Relaxed structures from a DFT study of the aqueous cleavage of the Si-O bond of SiH(OSiH3)2-OSiH3 (a cluster model of hydrogen silsesquioxane) by HF; 3 further explicit waters

They can include metastable forms and fragments. Learned potentials proposed many of the starting structures.

The reactants' complex (1 F, 17 H, 6 O and 4 Si atoms, singlet), relaxed in B3LYP-D4 in a continuum of water:
28
pbc="F F F"
Si -0.781 -3.139 -0.966
O -0.171 -1.707 -0.374
Si 1.248 -1.016 0.077
O 1.493 0.313 -0.836
Si 1.775 0.794 -2.401
O 1.141 -0.519 1.609
Si 0.664 -0.743 3.173
F -1.559 1.38 2.097
O 0.424 2.701 0.593
O -1.371 2.37 -1.503
O -2.194 0.31 0.03
H -1.835 -3.605 -0.039
H 0.313 -4.132 -1.053
H -1.354 -2.882 -2.306
H 2.34 -1.98 -0.103
H 0.663 0.343 -3.267
H 3.048 0.195 -2.869
H 1.872 2.268 -2.395
H 1.599 -1.697 3.817
H 0.727 0.557 3.873
H -0.706 -1.302 3.212
H -1.846 0.894 1.24
H 0.966 1.95 0.29
H -0.174 2.307 1.26
H -2.016 3.089 -1.575
H -0.734 2.657 -0.806
H -1.965 1.016 -0.635
H -1.568 -0.421 -0.142

The products' complex (1 F, 17 H, 6 O and 4 Si atoms, singlet), relaxed in B3LYP-D4 in a continuum of water:
28
pbc="F F F"
Si -1.006 2.003 -1.708
O -0.04 0.682 -1.922
Si 1.369 -0.097 -1.995
O 2.449 0.448 -0.926
Si 2.81 1.086 0.553
O 0.276 -1.124 0.655
Si 1.069 -2.409 1.331
F 2.013 0.249 -3.442
O -2.1 -1.556 -0.709
O -3.308 0.335 0.881
O -0.908 0.71 2.122
H -2.402 1.593 -1.973
H -0.87 2.498 -0.321
H -0.601 3.065 -2.66
H 1.2 -1.546 -1.98
H 1.67 1.89 1.05
H 3.115 -0.006 1.504
H 4.003 1.948 0.387
H 1.463 -2.099 2.727
H 2.273 -2.689 0.514
H 0.197 -3.611 1.325
H -2.979 -0.369 0.269
H -0.561 1.577 1.859
H -2.01 -1.281 -1.634
H -3.966 -0.103 1.443
H -1.202 -1.438 -0.323
H -0.136 -0.421 1.244
H -1.818 0.663 1.73

An intermediate (1 F, 17 H, 6 O and 4 Si atoms, singlet), relaxed in B3LYP-D4 in a continuum of water:
28
pbc="F F F"
Si -2.232 -3.004 -0.095
O -1.3 -1.733 -0.584
Si 0.301 -1.38 -0.781
O 1.105 -0.751 0.534
Si 2.265 -1.398 1.534
O -0.353 0.425 -1.148
Si -1.969 0.909 -1.149
F 0.832 -2.975 -0.505
O 1.462 2.137 -1.576
O 0.081 1.462 1.962
O 0.972 3.642 0.588
H -2.105 -4.141 -1.038
H -3.633 -2.527 -0.078
H -1.839 -3.444 1.266
H 0.934 -1.307 -2.102
H 1.689 -2.462 2.389
H 2.744 -0.286 2.385
H 3.392 -1.94 0.741
H -1.925 2.351 -1.484
H -2.569 0.724 0.187
H -2.726 0.178 -2.184
H 0.377 1.131 -1.356
H 1.314 2.649 -2.386
H 1.353 2.78 -0.821
H 0.333 0.702 1.397
H -0.875 1.377 2.096
H 0.627 2.9 1.146
H 1.746 3.981 1.063

An intermediate (1 F, 17 H, 6 O and 4 Si atoms, singlet), relaxed in B3LYP-D4 in a continuum of water:
28
pbc="F F F"
Si -0.592 2.94 0.274
O -0.152 1.34 0.209
Si 0.099 0.239 1.456
O 0.743 -0.986 0.27
Si 0.021 -2.423 -0.148
O -1.142 -0.818 1.798
Si -2.528 -0.785 2.684
F -0.501 1.387 2.627
O 2.01 -0.048 -3.21
O -0.495 0.518 -2.429
O 2.821 -0.339 -0.828
H 0.346 3.725 1.109
H -1.977 3.107 0.773
H -0.524 3.436 -1.121
H 1.4 0.227 2.153
H 0.901 -3.016 -1.187
H -0.056 -3.364 0.993
H -1.325 -2.224 -0.732
H -2.24 -0.667 4.134
H -3.406 0.335 2.265
H -3.229 -2.068 2.434
H 2.366 0.736 -3.658
H 1.055 0.162 -3.014
H 3.477 -1.055 -0.764
H -0.386 0.708 -1.469
H -1.151 -0.194 -2.481
H 2.576 -0.215 -1.83
H 1.889 -0.658 -0.311
